Relaxed surfaces of PtCu6 (R-3)

Miller indices refer to the conventional cell with roughly a = 6.8 Å, c = 6.3 Å. A slab's termination, or an adsorbate's site, needn't be the most stable one. Unless it was free, the lattice is the bulk crystal's, which may come from another functional.

A (0001) slab (24 Cu and 4 Pt atoms), relaxed in r2SCAN:
28
Lattice="6.8091 0 0 3.4045 5.8968 0 0 0 20.5964" pbc="T T F"
Pt 0 0 7.156
Cu 4.362 0.854 7.173
Cu 1.963 1.692 7.173
Cu 6.315 2.517 7.155
Cu 3.889 3.351 7.173
Cu 8.28 4.211 7.155
Cu 5.831 5.066 7.155
Cu 2.916 0.581 9.22
Cu 4.848 2.235 9.22
Cu 2.45 3.081 9.22
Pt 6.809 3.931 9.239
Cu 7.307 1.384 9.28
Cu 4.354 4.773 9.28
Cu 8.766 5.636 9.28
Cu 1.448 0.261 11.316
Cu 5.86 1.124 11.316
Cu 2.906 4.513 11.316
Pt 3.405 1.966 11.357
Cu 7.764 2.816 11.376
Cu 5.366 3.662 11.376
Cu 7.297 5.316 11.376
Pt 0 0 13.44
Cu 4.382 0.831 13.441
Cu 1.933 1.686 13.441
Cu 6.325 2.546 13.423
Cu 3.898 3.38 13.441
Cu 8.251 4.205 13.423
Cu 5.851 5.043 13.423

A (0001) slab with H added as an adsorbate (24 Cu, 1 H and 4 Pt atoms), relaxed in r2SCAN with the first 14 atoms held:
29
Lattice="6.8091 0 0 3.4045 5.8968 0 0 0 20.5964" pbc="T T F"
Pt 0 0 5.906
Cu 4.362 0.854 5.923
Cu 1.963 1.692 5.923
Cu 6.315 2.517 5.905
Cu 3.889 3.351 5.923
Cu 8.28 4.211 5.905
Cu 5.831 5.066 5.905
Cu 2.916 0.581 7.97
Cu 7.307 1.384 8.03
Cu 4.848 2.235 7.97
Cu 2.45 3.081 7.97
Pt 6.809 3.931 7.989
Cu 4.354 4.773 8.03
Cu 8.766 5.636 8.03
Cu 1.442 0.267 10.063
Cu 5.856 1.115 10.063
Pt 3.405 1.966 10.115
Cu 7.757 2.811 10.126
Cu 5.365 3.671 10.126
Cu 2.915 4.514 10.063
Cu 7.305 5.312 10.126
Pt 0 0 12.247
Cu 4.379 0.829 12.191
Cu 1.933 1.69 12.191
Cu 6.322 2.55 12.164
Cu 3.902 3.378 12.191
Cu 8.249 4.2 12.164
Cu 5.856 5.044 12.164
H 0 0 13.818

A (0001) slab with H added as an adsorbate (24 Cu, 1 H and 4 Pt atoms), relaxed in r2SCAN with the first 14 atoms held:
29
Lattice="6.8091 0 0 3.4045 5.8968 0 0 0 20.5964" pbc="T T F"
Pt 0 0 5.906
Cu 4.362 0.854 5.923
Cu 1.963 1.692 5.923
Cu 6.315 2.517 5.905
Cu 3.889 3.351 5.923
Cu 8.28 4.211 5.905
Cu 5.831 5.066 5.905
Cu 2.916 0.581 7.97
Cu 7.307 1.384 8.03
Cu 4.848 2.235 7.97
Cu 2.45 3.081 7.97
Pt 6.809 3.931 7.989
Cu 4.354 4.773 8.03
Cu 8.766 5.636 8.03
Cu 1.445 0.259 10.067
Cu 5.861 1.121 10.056
Pt 3.409 1.953 10.109
Cu 7.761 2.814 10.128
Cu 5.367 3.663 10.128
Cu 2.917 4.51 10.064
Cu 7.312 5.314 10.122
Cu 5.845 5.051 12.144
Pt 6.808 0.012 12.232
Cu 4.368 0.852 12.216
Cu 1.948 1.697 12.188
Cu 6.32 2.571 12.196
Cu 3.886 3.404 12.166
Cu 8.239 4.204 12.162
H 5.904 0.996 13.257

A (0001) slab with CO added as an adsorbate (1 C, 24 Cu, 1 O and 4 Pt atoms), relaxed in r2SCAN with the first 14 atoms held:
30
Lattice="6.8091 0 0 3.4045 5.8968 0 0 0 20.5964" pbc="T T F"
Pt 0 0 5.906
Cu 4.362 0.854 5.923
Cu 1.963 1.692 5.923
Cu 6.315 2.517 5.905
Cu 3.889 3.351 5.923
Cu 8.28 4.211 5.905
Cu 5.831 5.066 5.905
Cu 2.916 0.581 7.97
Cu 7.307 1.384 8.03
Cu 4.848 2.235 7.97
Cu 2.45 3.081 7.97
Pt 6.809 3.931 7.989
Cu 4.354 4.773 8.03
Cu 8.766 5.636 8.03
Cu 1.419 0.266 10.102
Cu 5.869 1.094 10.103
Pt 3.405 1.965 10.091
Cu 7.758 2.808 10.113
Cu 5.363 3.669 10.113
Cu 2.927 4.534 10.102
Cu 7.307 5.313 10.114
Cu 6.322 2.563 12.139
Cu 8.236 4.189 12.139
Cu 5.872 5.035 12.139
Cu 4.357 0.828 12.168
Cu 1.946 1.708 12.168
Cu 3.914 3.355 12.168
Pt 3.406 5.894 12.387
C 3.416 5.88 14.247
O 3.424 5.871 15.391

A (0001) slab with CO added as an adsorbate (1 C, 24 Cu, 1 O and 4 Pt atoms), relaxed in r2SCAN with the first 14 atoms held:
30
Lattice="6.8091 0 0 3.4045 5.8968 0 0 0 20.5964" pbc="T T F"
Pt 0 0 5.906
Cu 4.362 0.854 5.923
Cu 1.963 1.692 5.923
Cu 6.315 2.517 5.905
Cu 3.889 3.351 5.923
Cu 8.28 4.211 5.905
Cu 5.831 5.066 5.905
Cu 2.916 0.581 7.97
Cu 7.307 1.384 8.03
Cu 4.848 2.235 7.97
Cu 2.45 3.081 7.97
Pt 6.809 3.931 7.989
Cu 4.354 4.773 8.03
Cu 8.766 5.636 8.03
Cu 1.458 0.261 10.063
Cu 5.873 1.12 10.07
Pt 3.402 1.955 10.113
Cu 7.778 2.8 10.091
Cu 5.386 3.645 10.133
Cu 2.908 4.491 10.069
Cu 7.32 5.293 10.143
Cu 4.413 0.82 12.187
Cu 6.349 2.543 12.211
Cu 3.966 3.365 12.188
Cu 8.277 4.196 12.246
Cu 5.868 5.062 12.159
Pt 3.422 5.869 12.17
Cu 1.981 1.68 12.259
C 7.975 2.805 13.656
O 7.83 2.818 14.808
